Relaxed structures: I4/m Nb5Te4(110) on P63/mmc TaS2(0001)

5 cells of Nb5Te4(110) on 14 of TaS2(0001), with [1-1-5] along [01-10]; the film is strained by +1.9% and −2.5% in the plane and +0.5% along its normal. The learned potential PET-MAD placed the film on the substrate, for up to three pairs of terminations. DFT then relaxed up to 6 Å on each side of the interface, with the rest of the substrate held and the rest of the film rigid, and the same atoms of each slab alone.

The interface (50 Nb, 56 S, 28 Ta and 40 Te atoms), relaxed in r2SCAN+rVV10:
174
Lattice="-9.9658 -5.7538 0 3.322 -11.5076 0 0 0 38.4" pbc="T T F"
S -6.649 -15.338 7.197
S -3.327 -15.338 7.197
S -4.988 -12.461 7.197
S -1.666 -12.461 7.197
S 1.656 -12.461 7.197
S -6.649 -9.584 7.197
S -3.327 -9.584 7.197
S -0.005 -9.584 7.197
S -8.31 -6.707 7.197
S -4.988 -6.707 7.197
S -1.666 -6.707 7.197
S 1.656 -6.707 7.197
S -3.327 -3.83 7.197
S -0.005 -3.83 7.197
Ta -4.986 -14.377 8.757
Ta -1.664 -14.377 8.757
Ta -6.647 -11.5 8.757
Ta -3.325 -11.5 8.757
Ta -0.003 -11.5 8.757
Ta 3.319 -11.5 8.757
Ta -8.308 -8.623 8.757
Ta -4.986 -8.623 8.757
Ta -1.664 -8.623 8.757
Ta 1.658 -8.623 8.757
Ta -6.647 -5.746 8.757
Ta -3.325 -5.746 8.757
Ta -0.003 -5.746 8.757
Ta -1.664 -2.869 8.757
S -6.645 -15.333 10.303
S -3.323 -15.333 10.303
S -4.984 -12.456 10.303
S -1.662 -12.456 10.303
S 1.66 -12.456 10.303
S -6.645 -9.579 10.303
S -3.323 -9.579 10.303
S -0.001 -9.579 10.303
S -8.306 -6.702 10.303
S -4.984 -6.702 10.303
S -1.662 -6.702 10.303
S 1.66 -6.702 10.303
S -3.323 -3.825 10.303
S -0.001 -3.825 10.303
S -3.381 -13.363 13.124
S 1.638 -10.527 13.117
S -8.306 -4.814 13.124
S -3.314 -1.944 13.126
S -6.716 -13.386 13.2
S -1.775 -10.46 13.229
S 0 -2.002 13.206
S -5.068 -10.536 13.317
S -4.992 -4.851 13.269
S -1.711 -4.901 13.327
S -8.43 -10.546 13.397
S -6.704 -7.704 13.383
S -3.398 -7.722 13.387
S -0.146 -7.623 13.351
Ta -4.981 -14.409 14.642
Ta -1.754 -14.34 14.641
Ta -0.108 -11.475 14.615
Ta 0.009 -0.037 14.626
Ta 1.55 -8.602 14.714
Ta -1.673 -2.928 14.721
Ta -6.751 -11.495 14.832
Ta -3.337 -11.534 14.776
Ta -6.73 -5.717 14.793
Ta -5.072 -8.656 14.918
Ta -1.71 -8.674 14.93
Ta -8.387 -8.628 14.914
Ta -3.38 -5.801 14.884
Ta -0.074 -5.781 14.972
S -0.05 -13.391 16.112
S 1.631 -10.597 16.074
S -6.661 -13.515 16.183
S -5.105 -16.264 16.254
S -3.381 -13.474 16.274
S -5.097 -4.65 16.322
S -0.131 -1.852 16.323
S -5.016 -10.661 16.35
S -1.657 -10.672 16.425
S -1.768 -4.761 16.432
S -3.393 -7.733 16.464
S -6.77 -7.548 16.508
S -8.384 -10.524 16.574
S -0.018 -7.757 16.554
Te 1.531 -10.625 18.925
Te -7.085 -12.965 18.979
Te -5.709 -9.563 19.029
Te -4.375 -6.133 18.994
Te -3.107 -2.625 18.965
Nb -6.951 -7.093 19.249
Nb -8.303 -10.479 19.259
Nb 0.29 -8.13 19.256
Nb -5.643 -3.656 19.276
Nb -1.035 -11.543 19.358
Te -4.907 -16.065 19.685
Te -3.584 -12.598 19.709
Te -2.28 -9.065 19.722
Te -0.929 -5.64 19.694
Te 0.411 -2.22 19.712
Nb -7.131 -14.94 20.988
Nb -5.815 -11.525 21.031
Nb -3.162 -4.621 21.019
Nb -1.86 -1.101 20.959
Nb -4.488 -8.019 21.055
Nb -1.288 -13.547 21.445
Nb -5.917 -5.455 21.448
Nb 0.061 -10.021 21.456
Nb -7.248 -8.898 21.464
Nb 1.38 -6.602 21.461
Nb -4.02 -14.404 21.889
Nb -2.661 -10.959 21.878
Nb -1.345 -7.453 21.907
Nb -8.652 -6.323 21.904
Nb -0.011 -4.049 21.906
Te -6.275 -13.317 23.126
Te 2.358 -10.997 23.092
Te -4.939 -9.86 23.124
Te -2.285 -2.925 23.082
Te -3.605 -6.388 23.151
Nb -0.195 -11.947 23.684
Nb -7.503 -10.797 23.684
Nb 1.134 -8.495 23.684
Nb -6.174 -7.344 23.684
Nb -4.846 -3.892 23.684
Te -2.849 -12.873 23.982
Te -1.52 -9.42 23.982
Te -8.828 -8.27 23.982
Te -0.191 -5.968 23.982
Te -7.5 -4.817 23.982
Te 0.935 -12.444 26.181
Te -6.373 -11.293 26.181
Te 2.264 -8.991 26.181
Te -5.045 -7.841 26.181
Te -3.716 -4.388 26.181
Nb -1.713 -13.377 26.478
Nb -0.384 -9.925 26.478
Nb -7.693 -8.774 26.478
Nb 0.944 -6.473 26.478
Nb -6.364 -5.322 26.478
Te -4.281 -14.328 27.033
Te -2.952 -10.876 27.033
Te -1.623 -7.423 27.033
Te -8.932 -6.272 27.033
Te -0.295 -3.971 27.033
Nb -6.538 -13.218 28.273
Nb 2.099 -10.917 28.273
Nb -5.209 -9.766 28.273
Nb -3.881 -6.314 28.273
Nb -2.552 -2.861 28.273
Nb -0.658 -11.806 28.645
Nb -7.967 -10.655 28.645
Nb 0.67 -8.353 28.645
Nb -6.638 -7.202 28.645
Nb -5.309 -3.75 28.645
Nb -4.718 -16.14 29.178
Nb -3.389 -12.688 29.178
Nb -2.061 -9.235 29.178
Nb -0.732 -5.783 29.178
Nb 0.597 -2.331 29.178
Te -6.944 -15.042 30.485
Te -5.615 -11.589 30.485
Te -4.286 -8.137 30.485
Te -2.957 -4.685 30.485
Te -1.629 -1.233 30.485
Nb -0.917 -13.689 30.601
Nb 0.412 -10.237 30.601
Nb -6.896 -9.086 30.601
Nb 1.741 -6.784 30.601
Nb -5.568 -5.634 30.601
Te -3.458 -14.66 31.31
Te -2.129 -11.208 31.31
Te -0.8 -7.756 31.31
Te -8.109 -6.605 31.31
Te 0.528 -4.304 31.31

The strained slab of I4/m Nb5Te4(110) alone (50 Nb and 40 Te atoms), relaxed in r2SCAN+rVV10:
90
Lattice="-9.9658 -5.7538 0 3.322 -11.5076 0 0 0 25.92" pbc="T T F"
Te -5.714 -9.55 6.431
Te -7.075 -12.974 6.487
Te -3.023 -2.685 6.464
Te 1.411 -10.652 6.781
Te -4.549 -5.999 6.81
Nb -8.162 -10.517 7.417
Nb -1.044 -11.92 7.463
Nb 0.452 -8.073 7.513
Nb -6.964 -7.266 7.482
Nb -5.552 -3.365 7.496
Te -4.894 -16.066 7.708
Te -2.231 -9.178 7.699
Te -3.716 -12.541 7.847
Te -0.959 -5.635 7.834
Te 0.345 -2.261 7.799
Nb -6.108 -11.337 8.786
Nb 2.586 -8.976 8.823
Nb -4.785 -8.143 8.811
Nb -2.123 -1.297 8.85
Nb -3.304 -4.288 8.861
Nb -5.97 -5.45 9.45
Nb -0.021 -10.134 9.453
Nb -1.399 -13.463 9.628
Nb -7.404 -8.943 9.598
Nb 1.299 -6.484 9.583
Nb -1.306 -7.616 9.941
Nb -8.595 -6.353 9.945
Nb -4.026 -14.509 9.956
Nb -2.673 -10.874 9.96
Nb -0.123 -3.993 9.99
Te 2.277 -10.994 10.934
Te -3.698 -6.399 10.909
Te -6.362 -13.274 11.03
Te -5.037 -9.839 11.067
Te -2.377 -2.926 11.162
Nb -0.235 -11.962 11.764
Nb -7.543 -10.811 11.764
Nb 1.094 -8.51 11.764
Nb -6.214 -7.359 11.764
Nb -4.885 -3.907 11.764
Te -2.889 -12.887 12.061
Te -1.56 -9.435 12.061
Te -8.868 -8.284 12.061
Te -0.231 -5.983 12.061
Te -7.539 -4.832 12.061
Te 0.895 -12.458 14.261
Te -6.413 -11.308 14.261
Te 2.224 -9.006 14.261
Te -5.085 -7.856 14.261
Te -3.756 -4.403 14.261
Nb -1.753 -13.392 14.558
Nb -0.424 -9.94 14.558
Nb -7.733 -8.789 14.558
Nb 0.904 -6.488 14.558
Nb -6.404 -5.337 14.558
Te -4.321 -14.343 15.113
Te -2.992 -10.89 15.113
Te -1.663 -7.438 15.113
Te -8.972 -6.287 15.113
Te -0.335 -3.986 15.113
Nb -6.578 -13.233 16.352
Nb 2.059 -10.932 16.352
Nb -5.249 -9.781 16.352
Nb -3.92 -6.329 16.352
Nb -2.592 -2.876 16.352
Nb -0.698 -11.82 16.724
Nb -8.007 -10.67 16.724
Nb 0.63 -8.368 16.724
Nb -6.678 -7.217 16.724
Nb -5.349 -3.765 16.724
Nb -4.758 -16.155 17.257
Nb -3.429 -12.702 17.257
Nb -2.1 -9.25 17.257
Nb -0.772 -5.798 17.257
Nb 0.557 -2.345 17.257
Te -6.984 -15.056 18.565
Te -5.655 -11.604 18.565
Te -4.326 -8.152 18.565
Te -2.997 -4.7 18.565
Te -1.668 -1.247 18.565
Nb -0.957 -13.704 18.681
Nb 0.372 -10.251 18.681
Nb -6.936 -9.101 18.681
Nb 1.701 -6.799 18.681
Nb -5.607 -5.648 18.681
Te -3.498 -14.675 19.39
Te -2.169 -11.223 19.39
Te -0.84 -7.771 19.39
Te -8.149 -6.62 19.39
Te 0.488 -4.318 19.39
